Relaxed surfaces of HfB (R-3m)

Miller indices refer to the conventional cell with roughly a = 3.1 Å, c = 18.6 Å. A slab's termination, or an adsorbate's site, needn't be the most stable one. Unless it was free, the lattice is the bulk crystal's, which may come from another functional.

A (0001) slab (4 B and 4 Hf atoms), relaxed in r2SCAN:
8
Lattice="3.1517 0 0 -1.5759 2.7295 0 0 0 24.5594" pbc="T T F"
Hf 0 0 7.536
B 1.576 0.91 9.22
B 0 1.82 9.209
Hf 0 0 10.922
Hf 0 1.82 13.637
B 1.576 0.91 15.339
B 0 0 15.351
Hf 0 1.82 17.023
